Relaxed surfaces of Pt7Co2 (P63/mcm)

Miller indices refer to the conventional cell with roughly a = 4.7 Å, c = 13.5 Å. A slab's termination, or an adsorbate's site, needn't be the most stable one. Unless it was free, the lattice is the bulk crystal's, which may come from another functional.

A (0001) slab (4 Co and 14 Pt atoms, net moment 13.3 μB), relaxed in RPBE:
18
Lattice="4.8133 0 0 -2.4067 4.1685 0 0 0 25.3952" pbc="T T F"
Pt 1.643 0 7.116
Pt -0.822 1.423 7.116
Pt 1.585 2.746 7.116
Pt 0 0 9.323
Co 2.407 1.389 9.295
Co 0 2.779 9.295
Pt 1.636 0 11.494
Pt -0.818 1.417 11.494
Pt 1.589 2.752 11.494
Pt 3.177 0 13.901
Pt 0.818 1.417 13.901
Pt -1.589 2.752 13.901
Pt 0 0 16.072
Co 2.407 1.389 16.1
Co 0 2.779 16.1
Pt 3.17 0 18.279
Pt 0.822 1.423 18.279
Pt -1.585 2.746 18.279

A (0001) slab with H added as an adsorbate (12 Co, 1 H and 42 Pt atoms, net moment 38.7 μB), relaxed in RPBE with the first 27 atoms held:
55
Lattice="0 8.337 0 -7.22 4.1685 0 0 0 25.3952" pbc="T T F"
Pt -0.822 1.423 5.866
Pt -3.228 2.746 5.866
Pt -5.577 4.168 5.866
Pt -0.764 4.168 5.866
Pt -3.228 5.591 5.866
Pt -5.635 6.914 5.866
Pt -0.822 6.914 5.866
Pt -3.17 8.337 5.866
Pt -5.635 9.76 5.866
Co -2.407 1.389 8.045
Co -4.813 2.779 8.045
Co 0 2.779 8.045
Co -4.813 5.558 8.045
Co 0 5.558 8.045
Co -2.407 6.947 8.045
Pt 0 0 8.073
Pt -2.407 4.168 8.073
Pt -4.813 8.337 8.073
Pt -0.818 1.417 10.244
Pt -3.225 2.752 10.244
Pt -5.584 4.168 10.244
Pt -0.771 4.168 10.244
Pt -3.225 5.585 10.244
Pt -5.631 6.92 10.244
Pt -0.818 6.92 10.244
Pt -3.177 8.337 10.244
Pt -5.631 9.754 10.244
Pt -1.593 2.755 12.671
Pt -4.038 4.168 12.663
Pt -6.405 5.586 12.652
Pt -1.593 5.582 12.671
Pt -3.996 6.927 12.655
Pt -6.451 8.337 12.667
Pt -1.631 8.337 12.665
Pt -3.996 9.747 12.655
Pt -6.405 11.088 12.652
Pt -7.198 4.168 14.834
Co -4.815 5.574 14.849
Pt -4.803 8.337 14.838
Co -4.815 11.1 14.849
Co -2.4 1.398 14.868
Pt -2.459 4.168 14.864
Co -7.21 6.939 14.878
Co -2.4 6.939 14.868
Co -7.21 9.735 14.878
Pt -1.561 2.747 17.058
Pt -6.382 5.589 17.06
Pt -1.561 5.59 17.058
Pt -3.975 6.925 17.058
Pt -6.43 8.337 17.065
Pt -1.617 8.337 17.057
Pt -3.975 9.749 17.058
Pt -6.382 11.085 17.06
Pt -3.996 4.168 17.172
H -4.272 4.168 18.719

A (0001) slab with H added as an adsorbate (12 Co, 1 H and 42 Pt atoms, net moment 38.8 μB), relaxed in RPBE with the first 27 atoms held:
55
Lattice="0 8.337 0 -7.22 4.1685 0 0 0 25.3952" pbc="T T F"
Pt -0.822 1.423 5.866
Pt -3.228 2.746 5.866
Pt -5.577 4.168 5.866
Pt -0.764 4.168 5.866
Pt -3.228 5.591 5.866
Pt -5.635 6.914 5.866
Pt -0.822 6.914 5.866
Pt -3.17 8.337 5.866
Pt -5.635 9.76 5.866
Co -2.407 1.389 8.045
Co -4.813 2.779 8.045
Co 0 2.779 8.045
Co -4.813 5.558 8.045
Co 0 5.558 8.045
Co -2.407 6.947 8.045
Pt 0 0 8.073
Pt -2.407 4.168 8.073
Pt -4.813 8.337 8.073
Pt -0.818 1.417 10.244
Pt -3.225 2.752 10.244
Pt -5.584 4.168 10.244
Pt -0.771 4.168 10.244
Pt -3.225 5.585 10.244
Pt -5.631 6.92 10.244
Pt -0.818 6.92 10.244
Pt -3.177 8.337 10.244
Pt -5.631 9.754 10.244
Pt -1.589 2.757 12.666
Pt -4.038 4.171 12.666
Pt -6.4 5.588 12.658
Pt -1.59 5.583 12.669
Pt -3.994 6.927 12.664
Pt -6.444 8.342 12.664
Pt -1.633 8.34 12.661
Pt -3.995 9.755 12.67
Pt -6.401 11.093 12.661
Pt -7.216 4.175 14.835
Pt -4.811 8.341 14.85
Co -2.39 1.393 14.867
Co -4.819 2.795 14.867
Co -0.001 2.779 14.866
Pt -2.41 4.162 14.854
Co -4.813 5.557 14.866
Co 0 5.563 14.867
Co -2.403 6.95 14.867
Pt -1.561 2.755 17.114
Pt -4.054 4.194 17.114
Pt -6.402 5.586 17.07
Pt -1.584 5.594 17.07
Pt -3.993 6.917 17.065
Pt -6.453 8.338 17.065
Pt -1.628 8.327 17.067
Pt -4.013 9.724 17.094
Pt -6.415 11.091 17.067
H -3.245 2.716 18.025

A (0001) slab with CO added as an adsorbate (1 C, 12 Co, 1 O and 42 Pt atoms, net moment 38.5 μB), relaxed in RPBE with the first 27 atoms held:
56
Lattice="0 8.337 0 -7.22 4.1685 0 0 0 25.3952" pbc="T T F"
Pt -0.822 1.423 5.866
Pt -3.228 2.746 5.866
Pt -5.577 4.168 5.866
Pt -0.764 4.168 5.866
Pt -3.228 5.591 5.866
Pt -5.635 6.914 5.866
Pt -0.822 6.914 5.866
Pt -3.17 8.337 5.866
Pt -5.635 9.76 5.866
Co -2.407 1.389 8.045
Co -4.813 2.779 8.045
Co 0 2.779 8.045
Co -4.813 5.558 8.045
Co 0 5.558 8.045
Co -2.407 6.947 8.045
Pt 0 0 8.073
Pt -2.407 4.168 8.073
Pt -4.813 8.337 8.073
Pt -0.818 1.417 10.244
Pt -3.225 2.752 10.244
Pt -5.584 4.168 10.244
Pt -0.771 4.168 10.244
Pt -3.225 5.585 10.244
Pt -5.631 6.92 10.244
Pt -0.818 6.92 10.244
Pt -3.177 8.337 10.244
Pt -5.631 9.754 10.244
Pt -6.41 5.588 12.645
Pt -3.993 6.923 12.648
Pt -3.993 9.751 12.648
Pt -6.41 11.086 12.645
Pt -1.598 2.768 12.695
Pt -4.042 4.168 12.657
Pt -1.598 5.569 12.695
Pt -6.452 8.337 12.658
Pt -1.631 8.337 12.661
Pt -7.193 4.169 14.825
Co -4.827 5.567 14.848
Pt -4.798 8.337 14.82
Co -4.827 11.107 14.848
Co -2.39 1.39 14.862
Pt -2.561 4.168 14.919
Co -2.39 6.947 14.862
Co -7.196 6.95 14.867
Co -7.196 9.724 14.867
Pt -1.503 2.735 17.042
Pt -6.352 5.591 17.045
Pt -1.504 5.602 17.043
Pt -3.94 6.94 17.042
Pt -3.94 9.734 17.042
Pt -6.352 11.083 17.044
Pt -6.392 8.337 17.058
Pt -1.579 8.337 17.058
Pt -3.918 4.168 17.319
C -4.162 4.165 19.183
O -4.256 4.163 20.334

A (0001) slab with CO added as an adsorbate (1 C, 12 Co, 1 O and 42 Pt atoms, net moment 38.7 μB), relaxed in RPBE with the first 27 atoms held:
56
Lattice="0 8.337 0 -7.22 4.1685 0 0 0 25.3952" pbc="T T F"
Pt -0.822 1.423 5.866
Pt -3.228 2.746 5.866
Pt -5.577 4.168 5.866
Pt -0.764 4.168 5.866
Pt -3.228 5.591 5.866
Pt -5.635 6.914 5.866
Pt -0.822 6.914 5.866
Pt -3.17 8.337 5.866
Pt -5.635 9.76 5.866
Co -2.407 1.389 8.045
Co -4.813 2.779 8.045
Co 0 2.779 8.045
Co -4.813 5.558 8.045
Co 0 5.558 8.045
Co -2.407 6.947 8.045
Pt 0 0 8.073
Pt -2.407 4.168 8.073
Pt -4.813 8.337 8.073
Pt -0.818 1.417 10.244
Pt -3.225 2.752 10.244
Pt -5.584 4.168 10.244
Pt -0.771 4.168 10.244
Pt -3.225 5.585 10.244
Pt -5.631 6.92 10.244
Pt -0.818 6.92 10.244
Pt -3.177 8.337 10.244
Pt -5.631 9.754 10.244
Pt -1.586 2.754 12.658
Pt -4.038 4.17 12.662
Pt -6.403 5.58 12.662
Pt -1.592 5.579 12.666
Pt -3.999 6.923 12.662
Pt -6.442 8.338 12.665
Pt -1.635 8.333 12.658
Pt -3.999 9.755 12.658
Pt -6.406 11.094 12.666
Co -2.407 1.389 14.831
Pt -4.799 8.368 14.85
Co -4.813 2.782 14.853
Pt -2.387 4.14 14.85
Co -4.814 5.558 14.865
Co 0 5.558 14.858
Co -7.217 6.946 14.853
Co -2.41 6.946 14.853
Pt -0.034 8.334 14.85
Pt -4.055 4.183 17.048
Pt -6.383 5.589 17.048
Pt -4.002 6.902 17.048
Pt -1.59 5.595 17.058
Pt -6.458 8.332 17.058
Pt -6.394 11.084 17.058
Pt -1.597 2.787 17.156
Pt -1.602 8.326 17.156
Pt -4.023 9.729 17.156
C -2.406 1.39 18.543
O -2.407 1.39 19.733

A (0001) slab (12 Co and 42 Pt atoms, net moment 39.1 μB), relaxed in RPBE with the first 27 atoms held:
54
Lattice="0 8.337 0 -7.22 4.1685 0 0 0 25.3952" pbc="T T F"
Pt -0.822 1.423 5.866
Pt -3.228 2.746 5.866
Pt -5.577 4.168 5.866
Pt -0.764 4.168 5.866
Pt -3.228 5.591 5.866
Pt -5.635 6.914 5.866
Pt -0.822 6.914 5.866
Pt -3.17 8.337 5.866
Pt -5.635 9.76 5.866
Co -2.407 1.389 8.045
Co -4.813 2.779 8.045
Co 0 2.779 8.045
Co -4.813 5.558 8.045
Co 0 5.558 8.045
Co -2.407 6.947 8.045
Pt 0 0 8.073
Pt -2.407 4.168 8.073
Pt -4.813 8.337 8.073
Pt -0.818 1.417 10.244
Pt -3.225 2.752 10.244
Pt -5.584 4.168 10.244
Pt -0.771 4.168 10.244
Pt -3.225 5.585 10.244
Pt -5.631 6.92 10.244
Pt -0.818 6.92 10.244
Pt -3.177 8.337 10.244
Pt -5.631 9.754 10.244
Pt -1.59 2.753 12.661
Pt -4.041 4.168 12.661
Pt -6.403 5.584 12.661
Pt -1.59 5.584 12.661
Pt -3.997 6.921 12.661
Pt -6.448 8.337 12.66
Pt -1.635 8.337 12.66
Pt -3.997 9.752 12.661
Pt -6.403 11.09 12.661
Pt -2.408 4.168 14.838
Pt -4.816 8.337 14.838
Pt -0.004 8.337 14.838
Co -4.815 2.78 14.87
Co -0.001 2.779 14.869
Co -4.815 5.557 14.87
Co -0.002 5.558 14.869
Co -2.408 6.948 14.869
Co -2.408 9.726 14.869
Pt -1.593 2.749 17.061
Pt -4.05 4.168 17.061
Pt -6.406 5.587 17.061
Pt -1.593 5.587 17.061
Pt -4 6.918 17.061
Pt -6.457 8.337 17.06
Pt -1.644 8.337 17.061
Pt -4 9.756 17.061
Pt -6.407 11.087 17.061
